Relaxed surfaces of AlYbV2O8 (C2/m)

Miller indices refer to the conventional cell with roughly a = 8.3 Å, b = 5.5 Å, c = 6.6 Å, beta = 90.5°. A slab's termination, or an adsorbate's site, needn't be the most stable one. Unless it was free, the lattice is the bulk crystal's, which may come from another functional.

A (10-1) slab (10 Al, 80 O, 20 V and 10 Yb atoms), relaxed in r2SCAN:
120
Lattice="5.5811 0 0 0 20.8829 0 0 0 28.1475" pbc="T T F"
O 1.382 7.882 7.758
O 4.199 7.882 7.758
O 1.382 18.324 7.757
O 4.199 18.324 7.757
O 0 0.01 7.886
O 0 5.34 7.884
O 0 10.452 7.886
O 0 15.781 7.885
V 0 7.066 8.279
V 0 17.508 8.279
Yb 2.791 8.959 8.917
Yb 2.791 19.4 8.917
O 0 2.411 9.087
Al 0 4.134 9.118
O 0 12.852 9.087
Al 0 14.576 9.118
V 0 0.681 9.327
V 0 11.122 9.327
O 0 7.229 9.972
O 0 17.671 9.972
O 1.49 0.072 10.111
O 4.092 0.072 10.111
O 1.49 10.514 10.111
O 4.092 10.514 10.111
O 1.305 4.667 10.244
O 4.276 4.667 10.244
O 1.305 15.109 10.244
O 4.276 15.109 10.244
O 2.791 2.363 10.516
O 2.791 12.805 10.516
O 2.791 7.516 10.57
O 2.791 17.958 10.57
V 2.791 3.967 10.866
V 2.791 14.409 10.866
Al 2.791 0.71 11.368
Al 2.791 11.151 11.368
Yb 0 5.91 11.647
Yb 0 16.352 11.647
V 2.791 7.899 12.184
V 2.791 18.341 12.184
O 2.791 9.545 12.314
O 2.791 19.987 12.314
O 2.791 4.251 12.502
O 2.791 14.693 12.502
O 1.493 1.425 12.65
O 4.088 1.425 12.65
O 1.494 11.867 12.65
O 4.088 11.867 12.65
O 1.319 7.202 12.876
O 4.262 7.202 12.876
O 1.319 17.644 12.876
O 4.262 17.644 12.876
O 0 4.233 13.208
O 0 9.533 13.159
O 0 14.674 13.208
O 0 19.975 13.159
V 0 0.745 13.309
V 0 11.186 13.309
Yb 2.791 2.669 14.074
Al 0 7.889 14.074
Yb 2.791 13.11 14.074
Al 0 18.331 14.074
V 0 4.592 14.838
V 0 15.034 14.838
O 0 1.104 14.939
O 0 11.546 14.939
O 0 6.245 14.989
O 0 16.687 14.989
O 1.319 8.576 15.271
O 4.262 8.576 15.271
O 1.319 19.018 15.271
O 4.262 19.018 15.271
O 1.493 3.912 15.497
O 4.088 3.912 15.497
O 1.494 14.353 15.497
O 4.088 14.353 15.497
O 2.791 1.086 15.645
O 2.791 11.528 15.645
O 2.791 6.233 15.833
O 2.791 16.675 15.834
V 2.791 7.879 15.964
V 2.791 18.321 15.964
Yb 0 9.868 16.501
Yb 0 20.31 16.501
Al 2.791 4.628 16.78
Al 2.791 15.069 16.78
V 2.791 1.37 17.281
V 2.791 11.811 17.281
O 2.791 2.974 17.632
O 2.791 8.263 17.577
O 2.791 13.415 17.632
O 2.791 18.704 17.578
O 1.305 0.67 17.903
O 4.276 0.67 17.903
O 1.305 11.111 17.903
O 4.276 11.111 17.903
O 1.49 5.265 18.037
O 4.092 5.265 18.037
O 1.49 15.706 18.037
O 4.092 15.706 18.037
O 0 8.549 18.175
O 0 18.991 18.175
V 0 4.656 18.821
V 0 15.098 18.821
Al 0 1.203 19.03
Al 0 11.644 19.029
O 0 2.926 19.06
O 0 13.368 19.06
Yb 2.791 6.82 19.231
Yb 2.791 17.261 19.231
V 0 8.712 19.868
V 0 19.154 19.868
O 0 5.327 20.261
O 0 10.439 20.263
O 0 15.768 20.262
O 0 20.88 20.263
O 1.382 7.896 20.39
O 4.199 7.896 20.39
O 1.382 18.338 20.39
O 4.199 18.338 20.39

A (112) slab (8 Al, 64 O, 16 V and 8 Yb atoms), relaxed in r2SCAN with the first 44 atoms held:
96
Lattice="9.9777 0 0 1.1978 11.3171 0 0 0 25.0368" pbc="T T F"
O 3.399 4.416 10.385
O 8.388 4.416 10.385
O 4.366 1.942 10.728
O 9.355 1.942 10.728
V 5.535 6.994 10.721
V 10.523 6.994 10.721
O 1.183 10.568 10.716
O 6.172 10.568 10.716
Al 4.932 3.721 11.198
Al 9.921 3.721 11.198
Yb 3.036 9.379 11.198
Yb 8.025 9.379 11.198
V 4.329 0.447 11.674
V 9.318 0.447 11.674
O 5.498 5.5 11.668
O 10.486 5.5 11.668
O 4.89 8.191 11.679
O 9.879 8.191 11.679
O 1.476 3.026 12.01
O 6.464 3.026 12.01
O 3.902 11.237 12.134
O 8.891 11.237 12.134
O 4.038 3.724 12.903
O 9.027 3.724 12.903
O 0.277 0.618 13.027
O 5.266 0.618 13.027
V 2.413 3.196 13.362
V 7.402 3.196 13.362
O 3.05 6.77 13.358
O 8.039 6.77 13.358
O 2.442 9.461 13.369
O 7.431 9.461 13.369
Yb 4.903 5.581 13.839
Yb 9.892 5.581 13.839
Al 3.008 11.24 13.839
Al 7.997 11.24 13.839
O 2.376 1.702 14.309
O 7.365 1.702 14.309
O 1.768 4.393 14.321
O 6.757 4.393 14.321
V 2.405 7.966 14.316
V 7.394 7.966 14.316
O 4.54 10.545 14.651
O 9.529 10.545 14.651
O 4.269 10.985 6.935
O 9.258 10.985 6.935
O 2.873 8.494 7.654
O 7.862 8.494 7.653
O 1.777 11.248 7.737
O 6.766 11.248 7.736
V 3.111 10.226 7.819
V 8.1 10.226 7.818
O 2.438 5.547 8.077
O 7.427 5.547 8.077
O 3.006 2.688 8.219
O 7.995 2.689 8.219
Yb 3.962 0.866 8.648
Yb 8.95 0.866 8.648
Al 2.983 7.072 8.629
Al 7.972 7.072 8.628
V 2.444 4.077 9.041
V 7.433 4.077 9.041
O 4.638 6.928 9.31
O 9.626 6.928 9.31
O 3.759 10.52 9.424
O 8.747 10.519 9.424
O 0.869 3.804 9.59
O 5.858 3.803 9.59
O 2.17 7.537 10.222
O 7.158 7.537 10.222
O 5.77 7.423 14.815
O 10.759 7.424 14.815
O 2.082 11.157 15.447
O 7.071 11.157 15.447
O 4.181 4.441 15.613
O 9.17 4.441 15.613
O 3.302 8.032 15.727
O 8.291 8.032 15.727
V 5.496 10.884 15.996
V 10.485 10.884 15.996
Yb 2.781 2.778 16.389
Yb 7.769 2.778 16.389
Al 4.957 7.889 16.408
Al 9.946 7.889 16.408
O 3.736 0.955 16.818
O 8.725 0.955 16.818
O 5.502 9.414 16.96
O 10.49 9.414 16.96
V 4.829 4.735 17.218
V 9.818 4.734 17.218
O 1.174 3.712 17.3
O 6.162 3.713 17.3
O 5.066 6.467 17.383
O 10.055 6.466 17.383
O 3.67 3.975 18.102
O 8.659 3.975 18.102

A (11-2) slab (8 Al, 64 O, 16 V and 8 Yb atoms), relaxed in r2SCAN with the first 44 atoms held:
96
Lattice="9.9777 0 0 -1.3119 11.254 0 0 0 25.1092" pbc="T T F"
O 1.301 3.959 10.403
O 6.29 3.959 10.403
O 2.84 9.175 10.636
O 7.829 9.175 10.636
O 2.201 6.574 10.854
O 7.19 6.574 10.854
V 1.215 9.788 10.974
V 6.204 9.788 10.974
Yb 1.896 1.949 11.226
Yb 6.884 1.949 11.226
Al 3.734 7.576 11.226
Al 8.723 7.576 11.226
V 1.264 5.363 11.479
V 6.253 5.363 11.479
O 0.278 8.577 11.599
O 5.267 8.577 11.599
O -0.361 5.976 11.817
O 4.628 5.976 11.817
O 1.178 11.192 12.05
O 6.167 11.192 12.05
O 3.749 2.81 12.177
O 8.738 2.81 12.177
O 1.909 4.875 12.932
O 6.898 4.875 12.932
O 3.168 7.747 13.059
O 8.157 7.747 13.059
O 1.03 1.709 13.293
O 6.019 1.709 13.293
O -0.92 10.361 13.51
O 4.068 10.361 13.51
V 4.394 2.322 13.63
V 9.383 2.322 13.63
Al 1.924 0.109 13.883
Al 6.913 0.109 13.883
Yb 3.763 5.736 13.883
Yb 8.751 5.736 13.883
V 3.131 9.15 14.136
V 8.12 9.15 14.136
O 3.457 1.111 14.255
O 8.445 1.111 14.255
O 1.506 9.764 14.473
O 6.495 9.764 14.473
O 4.357 3.726 14.707
O 9.346 3.726 14.707
O 3.546 7.608 7.144
O 8.534 7.608 7.144
O 0.461 5.53 7.815
O 5.45 5.53 7.815
O 4.429 0.004 7.874
O 9.418 0.004 7.874
O 0.457 2.734 8.075
O 5.445 2.734 8.075
V 3.972 6.297 8.125
V 8.961 6.297 8.125
O 2.897 4.978 8.34
O 7.886 4.978 8.34
Al 1.346 4.159 8.571
Al 6.335 4.159 8.571
Yb 3.704 9.36 8.586
Yb 8.693 9.36 8.586
V 4.498 1.459 8.8
V 9.487 1.46 8.8
O 2.956 1.991 9.284
O 7.945 1.991 9.284
O 0.622 10.056 9.421
O 5.611 10.056 9.421
O -0.717 7.332 9.508
O 4.272 7.332 9.508
O 0.243 1.002 10.248
O 5.232 1.002 10.248
O 0.426 6.682 14.861
O 5.415 6.683 14.861
O 1.386 0.353 15.602
O 6.375 0.353 15.602
O 3.724 8.883 15.688
O 8.713 8.883 15.688
O 2.702 5.694 15.825
O 7.691 5.694 15.825
V 1.16 6.225 16.309
V 6.149 6.225 16.309
Al 4.312 3.526 16.538
Al 9.301 3.526 16.538
Yb 0.642 9.579 16.523
Yb 5.631 9.579 16.523
O 2.761 2.707 16.77
O 7.75 2.707 16.77
V 1.686 1.388 16.984
V 6.675 1.388 16.984
O 0.213 4.95 17.034
O 5.201 4.951 17.034
O 1.229 7.681 17.235
O 6.217 7.681 17.235
O 0.208 2.155 17.294
O 5.197 2.155 17.294
O 2.113 0.077 17.965
O 7.101 0.077 17.965
